Relaxed structures from a DFT study of an adatom of Hf on free-standing monolayer 2H-WS2

They can include metastable forms and reference structures, such as a clean host or a free molecule. Learned potentials proposed many of the starting structures, and made any amorphous part.

A slab (HfS72W36), relaxed in HSE06:
109
Lattice="18.9535 0 0 -9.4768 16.4142 0 0 0 19" pbc="T T F"
S 0.016 1.823 6.74
S 12.678 1.841 6.748
S 15.811 1.814 6.679
S 14.221 4.515 6.748
S -1.571 4.615 6.699
S -3.164 7.309 6.746
S 1.565 15.499 6.746
S 4.694 15.467 6.699
S 7.907 15.488 6.739
S 3.157 1.837 6.772
S 6.323 1.829 6.774
S 9.49 1.827 6.764
S 1.592 4.565 6.76
S 4.748 4.561 6.773
S 7.909 4.557 6.774
S 11.07 4.551 6.767
S 0.007 7.31 6.755
S 3.165 7.297 6.768
S 6.327 7.29 6.774
S 9.484 7.286 6.774
S 12.64 7.281 6.764
S -4.747 10.036 6.764
S -1.585 10.039 6.757
S 1.578 10.031 6.763
S 4.74 10.024 6.768
S 7.901 10.022 6.773
S 11.054 10.024 6.774
S -6.33 12.771 6.772
S -3.171 12.773 6.765
S -0.01 12.767 6.757
S 3.15 12.753 6.755
S 6.32 12.752 6.759
S 9.464 12.762 6.772
S -7.908 15.508 6.768
S -4.749 15.511 6.772
S -1.589 15.507 6.764
W -1.609 2.802 8.218
W 6.247 16.406 8.218
W 3.146 0.01 8.329
W 6.314 0.004 8.328
W 9.478 0 8.316
W 18.931 0.013 8.3
W 4.741 2.739 8.333
W 7.911 2.733 8.329
W 11.087 2.726 8.316
W 14.313 2.68 8.302
W 1.576 2.758 8.321
W 12.659 5.449 8.316
W -3.147 5.467 8.287
W -0.001 5.48 8.304
W 3.164 5.476 8.327
W 6.327 5.468 8.333
W 9.493 5.462 8.33
W -4.738 8.206 8.316
W -1.581 8.212 8.31
W 1.58 8.21 8.322
W 4.743 8.204 8.329
W 7.905 8.2 8.333
W 11.065 8.196 8.329
W -3.165 10.946 8.32
W -0.005 10.945 8.318
W 3.156 10.94 8.322
W 6.316 10.936 8.327
W 9.475 10.938 8.333
W 12.631 10.944 8.328
W -4.748 13.684 8.327
W -1.586 13.682 8.32
W 1.574 13.677 8.31
W 4.731 13.675 8.304
W 7.877 13.67 8.321
W 11.041 13.685 8.329
W 3.169 16.406 8.287
S 3.151 1.834 9.884
S 6.326 1.825 9.887
S 9.504 1.818 9.879
S 12.71 1.803 9.852
S -0.044 1.851 9.873
S 11.085 4.542 9.881
S 14.271 4.505 9.852
S -1.607 4.551 9.853
S 1.573 4.579 9.877
S 4.742 4.562 9.889
S 7.912 4.554 9.889
S -3.158 7.285 9.861
S -0.007 7.295 9.872
S 3.158 7.299 9.884
S 6.323 7.292 9.89
S 9.489 7.285 9.889
S 12.654 7.274 9.879
S -4.739 10.028 9.879
S -1.584 10.031 9.874
S 1.574 10.034 9.879
S 4.734 10.029 9.884
S 7.897 10.026 9.889
S 11.059 10.023 9.887
S -6.328 12.771 9.885
S -3.164 12.769 9.88
S -0.002 12.77 9.874
S 3.155 12.773 9.872
S 6.298 12.762 9.877
S 9.463 12.768 9.884
S -7.924 15.517 9.874
S -4.748 15.509 9.885
S -1.577 15.504 9.879
S 1.589 15.507 9.861
S 4.732 15.53 9.853
S 7.852 15.526 9.873
Hf 16.438 1.452 10.587
S 15.234 2.143 12.321

A slab (HfS72W36, net moment 2 μB), relaxed in HSE06:
109
Lattice="18.9535 0 0 -9.4768 16.4142 0 0 0 19" pbc="T T F"
S 3.168 1.829 7.338
S 6.336 1.829 7.326
S 4.753 4.572 7.326
S 7.923 4.574 7.342
S 3.163 7.312 7.333
S 1.581 10.037 7.35
S 0.007 12.765 7.35
S -1.562 15.497 7.333
S 9.505 1.833 7.35
S 12.674 1.834 7.417
S -0.035 1.877 7.416
S -1.599 4.537 7.427
S 14.229 4.536 7.432
S 1.575 4.58 7.35
S 11.081 4.567 7.382
S -3.167 7.284 7.397
S -0.012 7.291 7.364
S 6.34 7.315 7.35
S 9.496 7.312 7.382
S 12.639 7.297 7.402
S -4.752 10.029 7.397
S -1.589 10.025 7.364
S 4.752 10.049 7.366
S 7.926 10.059 7.417
S 11.043 10.054 7.431
S -6.346 12.761 7.427
S -3.168 12.758 7.364
S 3.186 12.782 7.39
S -7.868 15.445 7.416
S -4.722 15.488 7.35
S 1.602 15.504 7.366
S 15.809 1.759 7.535
S 6.362 12.808 7.5
S 9.428 12.811 7.535
S 4.797 15.52 7.5
S 7.941 15.527 7.698
W 3.207 0.01 8.914
W 6.344 0.005 8.889
W 9.478 0.002 8.903
W 4.759 2.747 8.885
W 7.909 2.743 8.892
W 11.06 2.742 8.939
W 1.612 2.772 8.914
W 0.007 5.483 8.938
W 3.176 5.491 8.889
W 6.33 5.478 8.892
W 9.485 5.476 8.925
W -1.577 8.211 8.933
W 1.582 8.211 8.904
W 4.741 8.207 8.903
W 7.905 8.207 8.939
W -3.154 10.942 8.933
W -0.001 10.942 8.91
W 3.152 10.938 8.924
W -4.725 13.679 8.938
W -1.575 13.679 8.904
W 1.572 13.674 8.924
W 12.608 0.005 8.967
W 0.194 0.111 8.996
W 14.216 2.737 9.023
W -1.587 2.762 9.033
W -3.158 5.481 8.98
W 12.64 5.475 8.963
W -4.735 8.209 8.958
W 11.061 8.209 8.963
W -6.309 10.939 8.98
W 6.309 10.916 8.967
W 9.478 10.943 9.023
W -7.878 13.658 9.033
W 4.711 13.663 9.018
W 7.864 13.652 9.17
W 6.279 16.398 9.17
S 6.333 1.833 10.443
S 4.754 4.568 10.443
S 9.462 1.823 10.467
S 12.595 1.828 10.535
S 3.208 1.852 10.464
S -1.562 4.619 10.544
S 1.624 4.597 10.469
S 7.894 4.557 10.46
S 11.043 4.562 10.5
S 14.207 4.586 10.547
S -3.146 7.318 10.516
S 0.017 7.312 10.482
S 3.165 7.298 10.457
S 6.31 7.282 10.467
S 9.473 7.283 10.5
S 12.64 7.298 10.519
S -4.712 10.03 10.516
S -1.567 10.038 10.484
S 1.571 10.023 10.469
S 4.708 9.994 10.488
S 7.881 9.993 10.535
S 11.076 10.01 10.547
S 3.102 12.734 10.514
S -6.257 12.752 10.544
S -3.136 12.773 10.482
S -0.011 12.763 10.469
S -4.683 15.522 10.469
S -1.573 15.506 10.457
S 1.532 15.494 10.488
S 15.783 1.868 10.636
S 0.065 1.978 10.596
S 6.221 12.638 10.589
S 9.509 12.734 10.636
S -7.731 15.481 10.596
S 4.578 15.482 10.589
S 7.252 15.129 11.151
Hf 9.182 16.244 11.674

A slab (HfS72W36, net moment 2 μB), relaxed in HSE06:
109
Lattice="18.9535 0 0 -9.4768 16.4142 0 0 0 19" pbc="T T F"
S 3.158 1.823 7.046
S 6.316 1.825 7.038
S 9.477 1.823 7.033
S 12.638 1.825 7.038
S 15.795 1.823 7.046
S -1.579 4.548 7.05
S 4.738 4.557 7.038
S 7.897 4.559 7.032
S 11.057 4.559 7.032
S 14.215 4.557 7.038
S -3.158 7.293 7.037
S 0 7.286 7.042
S 3.158 7.293 7.037
S 6.317 7.295 7.034
S 9.477 7.295 7.032
S 12.636 7.295 7.034
S -4.74 10.033 7.037
S -1.58 10.03 7.038
S 1.58 10.03 7.038
S 4.74 10.033 7.037
S 7.9 10.032 7.038
S 11.054 10.032 7.038
S -6.327 12.772 7.05
S -3.166 12.771 7.042
S 0 12.767 7.038
S 3.167 12.771 7.042
S 6.328 12.772 7.05
S 9.477 12.767 7.046
S -4.748 15.508 7.05
S -1.582 15.503 7.037
S 1.582 15.503 7.037
S 4.748 15.507 7.05
S 0 1.802 7.076
S 1.579 4.548 7.05
S -7.915 15.513 7.076
S 7.916 15.513 7.076
W 3.158 0.019 8.613
W 6.321 0.003 8.598
W 9.477 0 8.594
W 12.633 0.003 8.598
W 15.796 0.019 8.613
W 1.595 2.725 8.613
W 4.742 2.738 8.601
W 7.899 2.737 8.592
W 11.055 2.737 8.592
W 14.211 2.738 8.601
W 17.358 2.725 8.613
W 0 5.465 8.606
W 3.163 5.472 8.599
W 6.32 5.472 8.592
W 9.477 5.471 8.59
W 12.634 5.472 8.592
W 15.791 5.472 8.599
W -4.739 8.207 8.594
W -1.58 8.206 8.596
W 1.58 8.206 8.596
W 4.739 8.207 8.594
W 7.898 8.205 8.592
W 11.056 8.205 8.592
W -3.16 10.943 8.596
W 0 10.943 8.595
W 3.16 10.943 8.596
W 6.32 10.939 8.599
W 9.477 10.938 8.601
W 12.634 10.939 8.599
W -4.744 13.682 8.606
W -1.58 13.679 8.596
W 1.58 13.679 8.596
W 4.744 13.682 8.606
W 7.915 13.67 8.613
W 11.04 13.67 8.613
W 0 0 8.657
S 7.9 4.561 10.149
S 11.054 4.561 10.149
S 9.477 7.292 10.149
S 0 1.848 10.23
S 3.174 1.832 10.184
S 6.325 1.828 10.156
S 9.477 1.825 10.151
S 12.628 1.828 10.156
S 15.78 1.832 10.184
S -1.587 4.565 10.163
S 1.588 4.565 10.163
S 4.746 4.564 10.156
S 14.208 4.564 10.156
S -3.161 7.297 10.154
S 0 7.296 10.156
S 3.161 7.297 10.154
S 6.319 7.294 10.151
S 12.634 7.294 10.151
S -4.737 10.028 10.154
S -1.579 10.031 10.153
S 1.579 10.031 10.153
S 4.738 10.028 10.154
S 7.898 10.022 10.156
S 11.056 10.022 10.156
S 9.477 12.75 10.184
S -6.316 12.756 10.163
S -3.158 12.766 10.156
S 0 12.766 10.153
S 3.159 12.766 10.156
S 6.317 12.756 10.163
S -7.875 15.49 10.23
S -4.729 15.506 10.163
S -1.577 15.503 10.154
S 1.577 15.503 10.154
S 4.729 15.506 10.163
S 7.876 15.49 10.23
Hf 0 -0.001 11.968

A slab (HfS72W36, charge +2, net moment 2 μB), relaxed in rev-vdW-DF2:
109
Lattice="19.0394 0 0 -9.5197 16.4886 0 0 0 19" pbc="T T F"
S 3.179 1.835 7.142
S 6.346 1.835 7.135
S 9.52 1.834 7.127
S 12.693 1.835 7.135
S 15.861 1.835 7.142
S -1.59 4.579 7.144
S 1.59 4.579 7.144
S 4.762 4.578 7.135
S 7.934 4.581 7.125
S 11.106 4.581 7.125
S 14.277 4.578 7.135
S -3.175 7.327 7.13
S 0 7.322 7.135
S 3.175 7.327 7.13
S 6.348 7.327 7.127
S 9.52 7.328 7.126
S 12.691 7.327 7.127
S -4.762 10.075 7.13
S -1.588 10.076 7.128
S 1.588 10.076 7.128
S 4.762 10.075 7.13
S 7.936 10.075 7.135
S 11.104 10.075 7.135
S -6.349 12.822 7.144
S -3.179 12.828 7.135
S 0 12.826 7.128
S 3.179 12.827 7.135
S 6.35 12.822 7.144
S 9.52 12.818 7.142
S -4.759 15.576 7.144
S -1.587 15.575 7.13
S 1.587 15.575 7.13
S 4.759 15.576 7.143
S 0 1.84 7.161
S -7.926 15.569 7.161
S 7.926 15.569 7.161
W 0 0 8.711
W 3.19 0.017 8.73
W 6.354 0.004 8.713
W 9.52 0.003 8.705
W 12.685 0.004 8.713
W 15.849 0.017 8.73
W 1.61 2.754 8.731
W 4.768 2.753 8.721
W 7.936 2.752 8.706
W 11.103 2.752 8.706
W 14.272 2.753 8.721
W 17.43 2.754 8.73
W 0 5.494 8.718
W 3.18 5.501 8.713
W 6.351 5.497 8.706
W 9.52 5.496 8.703
W 12.688 5.497 8.706
W 15.859 5.501 8.713
W -1.588 8.244 8.707
W 1.588 8.244 8.707
W 4.763 8.243 8.706
W 7.935 8.24 8.706
W 11.105 8.239 8.706
W 14.277 8.243 8.705
W -3.174 10.991 8.707
W 0 10.992 8.704
W 3.174 10.991 8.707
W 6.346 10.984 8.713
W 9.52 10.984 8.721
W 12.693 10.984 8.713
W -4.761 13.742 8.718
W -1.586 13.742 8.707
W 1.586 13.742 8.707
W 4.761 13.741 8.718
W 7.94 13.718 8.73
W 11.1 13.718 8.73
S 3.192 1.843 10.308
S 6.361 1.836 10.289
S 9.52 1.835 10.282
S 12.678 1.836 10.289
S 15.847 1.843 10.308
S 0 1.864 10.305
S -1.598 4.601 10.296
S 1.598 4.601 10.296
S 4.771 4.591 10.289
S 7.938 4.583 10.282
S 11.102 4.583 10.282
S 14.269 4.591 10.289
S -3.177 7.335 10.285
S 0 7.335 10.286
S 3.177 7.335 10.285
S 6.349 7.327 10.283
S 9.52 7.323 10.282
S 12.691 7.327 10.283
S -4.756 10.07 10.285
S -1.585 10.077 10.282
S 1.585 10.077 10.282
S 4.756 10.07 10.285
S 7.929 10.062 10.289
S 11.11 10.062 10.289
S -6.334 12.804 10.296
S -3.168 12.821 10.286
S 0 12.823 10.281
S 3.168 12.821 10.285
S 6.334 12.805 10.296
S 9.52 12.803 10.308
S -7.905 15.557 10.304
S -4.736 15.572 10.296
S -1.579 15.572 10.285
S 1.579 15.572 10.285
S 4.736 15.572 10.296
S 7.905 15.557 10.304
Hf 0.002 -0.002 11.875

A slab (HfS72W36, charge +1, net moment 3 μB), relaxed in rev-vdW-DF2:
109
Lattice="19.0394 0 0 -9.5197 16.4886 0 0 0 19" pbc="T T F"
S 0 1.827 7.106
S 3.174 1.833 7.08
S 6.345 1.833 7.072
S 9.52 1.833 7.065
S 12.695 1.833 7.072
S 15.865 1.832 7.081
S -1.588 4.574 7.082
S 1.588 4.574 7.081
S 4.76 4.577 7.072
S 7.933 4.58 7.064
S 11.106 4.58 7.064
S 14.279 4.577 7.072
S -3.174 7.325 7.068
S 0 7.32 7.072
S 3.174 7.325 7.068
S 6.348 7.327 7.065
S 9.52 7.328 7.064
S 12.692 7.327 7.065
S -4.763 10.076 7.068
S -1.588 10.075 7.066
S 1.588 10.075 7.066
S 4.763 10.076 7.068
S 7.936 10.077 7.072
S 11.104 10.077 7.072
S -6.352 12.826 7.082
S -3.18 12.828 7.072
S 0 12.826 7.066
S 3.18 12.828 7.073
S 6.352 12.826 7.082
S 9.52 12.823 7.08
S -7.937 15.575 7.106
S -4.764 15.576 7.081
S -1.588 15.574 7.068
S 1.588 15.574 7.068
S 4.764 15.576 7.082
S 7.937 15.575 7.106
W 6.351 0.003 8.65
W 9.52 0.002 8.642
W 7.935 2.75 8.643
W 11.104 2.75 8.643
W 3.178 5.498 8.649
W 6.35 5.496 8.642
W 9.52 5.496 8.639
W 12.69 5.496 8.643
W 15.861 5.498 8.65
W -1.588 8.243 8.643
W 1.588 8.243 8.643
W 4.762 8.243 8.642
W 7.934 8.241 8.642
W 11.105 8.241 8.643
W 14.278 8.243 8.642
W -3.174 10.991 8.643
W 0 10.992 8.64
W 3.174 10.991 8.643
W 6.347 10.986 8.65
W 12.693 10.986 8.65
W -1.586 13.742 8.643
W 1.586 13.742 8.643
W 0 0 8.678
W 3.183 0.017 8.666
W 12.688 0.003 8.65
W 15.856 0.016 8.667
W 1.606 2.748 8.666
W 17.433 2.748 8.667
W 4.765 2.751 8.655
W 14.274 2.751 8.655
W 0 5.491 8.656
W 9.52 10.986 8.655
W -4.763 13.742 8.656
W 4.764 13.742 8.656
W 7.943 13.723 8.667
W 11.097 13.723 8.667
S 3.191 1.842 10.248
S 6.357 1.836 10.225
S 9.52 1.834 10.219
S 12.682 1.836 10.226
S 15.849 1.842 10.249
S -1.596 4.594 10.233
S 1.596 4.593 10.233
S 4.768 4.587 10.225
S 7.936 4.582 10.218
S 11.103 4.582 10.218
S 14.271 4.587 10.225
S -3.176 7.333 10.221
S 0 7.332 10.221
S 3.176 7.333 10.221
S 6.348 7.327 10.218
S 9.52 7.324 10.218
S 12.691 7.327 10.219
S -4.757 10.071 10.221
S -1.585 10.077 10.217
S 1.585 10.077 10.217
S 4.757 10.071 10.221
S 7.931 10.065 10.225
S 11.108 10.065 10.225
S -6.339 12.809 10.233
S -3.169 12.822 10.221
S 0 12.823 10.217
S 3.169 12.822 10.221
S 6.339 12.809 10.233
S 9.52 12.804 10.249
S -4.743 15.574 10.233
S -1.581 15.572 10.221
S 1.581 15.572 10.221
S 4.743 15.573 10.234
S 0 1.862 10.267
S -7.907 15.557 10.266
S 7.907 15.557 10.266
Hf 9.518 16.487 11.936

A slab (HfS72W36, net moment 4 μB), relaxed in rev-vdW-DF2:
109
Lattice="19.0394 0 0 -9.5197 16.4886 0 0 0 19" pbc="T T F"
S 0.002 1.809 7.137
S 3.18 1.838 7.094
S 6.348 1.835 7.094
S 9.52 1.833 7.092
S 12.693 1.834 7.095
S 15.862 1.835 7.099
S -1.588 4.568 7.109
S 1.588 4.572 7.105
S 4.762 4.582 7.098
S 7.934 4.584 7.093
S 11.106 4.584 7.093
S 14.279 4.58 7.099
S -3.173 7.326 7.1
S -0.001 7.317 7.106
S 3.172 7.326 7.1
S 6.347 7.333 7.097
S 9.52 7.335 7.097
S 12.692 7.332 7.098
S -4.761 10.077 7.1
S -1.588 10.073 7.1
S 1.585 10.072 7.099
S 4.759 10.077 7.1
S 7.935 10.086 7.104
S 11.103 10.086 7.105
S -6.353 12.829 7.109
S -3.179 12.825 7.101
S -0.002 12.821 7.097
S 3.175 12.824 7.101
S 6.347 12.827 7.106
S 9.518 12.832 7.11
S -7.932 15.581 7.126
S -4.756 15.573 7.096
S -1.586 15.572 7.094
S 1.585 15.571 7.094
S 4.755 15.571 7.097
S 7.929 15.577 7.126
W 3.194 0.02 8.674
W 6.351 0.002 8.671
W 9.519 0.001 8.668
W 12.687 0 8.671
W 15.844 0.01 8.68
W 1.615 2.739 8.68
W 14.274 2.749 8.677
W 17.43 2.734 8.685
W 4.767 2.751 8.675
W 7.936 2.751 8.668
W 11.104 2.751 8.668
W 0 5.484 8.683
W 3.177 5.496 8.676
W 6.35 5.499 8.671
W 9.52 5.499 8.669
W 12.69 5.498 8.672
W 15.862 5.496 8.677
W -4.76 8.244 8.675
W -1.588 8.241 8.677
W 1.586 8.241 8.676
W 4.759 8.244 8.674
W 7.933 8.248 8.674
W 11.105 8.248 8.674
W -6.344 10.991 8.679
W -3.174 10.991 8.675
W -0.001 10.99 8.674
W 3.171 10.99 8.675
W 6.342 10.991 8.679
W 9.519 10.999 8.685
W -4.763 13.745 8.68
W -1.587 13.74 8.672
W 1.584 13.74 8.672
W 4.759 13.743 8.68
W 7.926 13.738 8.694
W 11.103 13.741 8.694
W 9.514 16.456 8.698
S 6.356 1.835 10.247
S 9.52 1.834 10.243
S 12.684 1.834 10.248
S 4.768 4.584 10.25
S 7.936 4.582 10.245
S 11.104 4.582 10.245
S 6.348 7.329 10.248
S 9.519 7.329 10.248
S 12.691 7.329 10.249
S -3.172 12.826 10.249
S -0.002 12.823 10.248
S 3.168 12.824 10.249
S -1.583 15.574 10.246
S 1.581 15.573 10.246
S 0.005 1.837 10.299
S 3.192 1.836 10.267
S 15.848 1.832 10.269
S -1.596 4.578 10.257
S 1.596 4.579 10.256
S 14.272 4.583 10.251
S -3.175 7.329 10.252
S -0.001 7.323 10.252
S 3.174 7.328 10.251
S -4.757 10.074 10.253
S -1.587 10.075 10.251
S 1.584 10.075 10.251
S 4.755 10.073 10.252
S 7.93 10.076 10.254
S 11.107 10.076 10.254
S -6.34 12.817 10.26
S 6.334 12.814 10.263
S 9.517 12.825 10.275
S 7.857 15.547 10.349
S -7.874 15.562 10.329
S -4.745 15.578 10.255
S 4.74 15.574 10.258
Hf 9.508 16.416 11.908

A slab (HfS72W36, charge -1, net moment 1 μB), relaxed in rev-vdW-DF2:
109
Lattice="19.0394 0 0 -9.5197 16.4886 0 0 0 19" pbc="T T F"
S 6.348 1.832 7.346
S 4.761 4.581 7.346
S 3.175 7.35 7.344
S -1.567 15.563 7.345
S 3.158 1.823 7.374
S 9.539 1.838 7.365
S 12.724 1.842 7.426
S -0.059 1.911 7.421
S -1.609 4.57 7.436
S 1.58 4.608 7.361
S 7.948 4.589 7.358
S 11.124 4.585 7.394
S 14.288 4.558 7.441
S -3.184 7.318 7.408
S -0.014 7.329 7.375
S 6.361 7.342 7.364
S 9.533 7.341 7.394
S 12.693 7.328 7.411
S -4.774 10.072 7.408
S -1.594 10.072 7.374
S 1.589 10.086 7.36
S 4.773 10.097 7.376
S 7.957 10.098 7.426
S 11.091 10.094 7.441
S -6.367 12.81 7.436
S -3.18 12.812 7.376
S 0.009 12.822 7.361
S 3.202 12.842 7.401
S -7.895 15.481 7.422
S -4.739 15.553 7.362
S 1.61 15.574 7.376
S 15.879 1.779 7.545
S 6.392 12.869 7.504
S 9.48 12.862 7.544
S 4.821 15.59 7.505
S 8.042 15.635 7.768
W 7.933 2.749 8.925
W 4.765 2.752 8.924
W 3.187 5.525 8.92
W 6.347 5.496 8.925
W 4.758 8.248 8.932
W 1.588 8.253 8.932
W 0.001 10.993 8.938
W -1.579 13.737 8.933
W -3.143 16.486 8.921
W 0.002 16.485 8.933
W 12.667 0.003 8.993
W 0.32 0.185 9.025
W 1.571 2.806 8.957
W 11.103 2.752 8.968
W 14.272 2.751 9.049
W -3.176 5.51 9.009
W 0.007 5.516 8.969
W 9.523 5.498 8.955
W 12.691 5.499 8.99
W -4.76 8.244 8.984
W 7.935 8.239 8.967
W 11.108 8.241 8.989
W -1.587 8.252 8.961
W -6.336 10.983 9.009
W -3.166 10.988 8.961
W 3.167 10.99 8.951
W 6.337 10.969 8.993
W 9.518 10.984 9.048
W -4.74 13.737 8.97
W 1.581 13.736 8.951
W 4.738 13.727 9.044
W -6.304 16.446 8.958
W -1.609 2.798 9.068
W -7.902 13.695 9.069
W 7.907 13.702 9.183
W 6.3 16.484 9.184
S 3.196 1.845 10.514
S 6.35 1.834 10.494
S 9.499 1.828 10.513
S 1.628 4.636 10.525
S 4.763 4.583 10.494
S 7.922 4.574 10.507
S 11.089 4.58 10.545
S 3.177 7.341 10.506
S 6.332 7.313 10.513
S 9.511 7.313 10.545
S 0.015 7.352 10.528
S 4.73 10.043 10.533
S -1.572 10.084 10.53
S 1.579 10.072 10.515
S -3.145 12.825 10.529
S -0.008 12.82 10.516
S -4.691 15.58 10.526
S -1.575 15.57 10.506
S 1.543 15.563 10.533
S 12.647 1.835 10.579
S 14.265 4.607 10.591
S -1.577 4.66 10.598
S 12.694 7.329 10.564
S -3.164 7.354 10.56
S 7.913 10.035 10.579
S -4.733 10.071 10.56
S 11.122 10.05 10.591
S 6.254 12.7 10.633
S -6.273 12.792 10.599
S 3.122 12.795 10.557
S 4.606 15.554 10.633
S 15.843 1.875 10.679
S 0.031 2.058 10.701
S 9.545 12.783 10.679
S -7.723 15.486 10.703
S 7.325 15.222 11.172
Hf 9.267 16.345 11.656
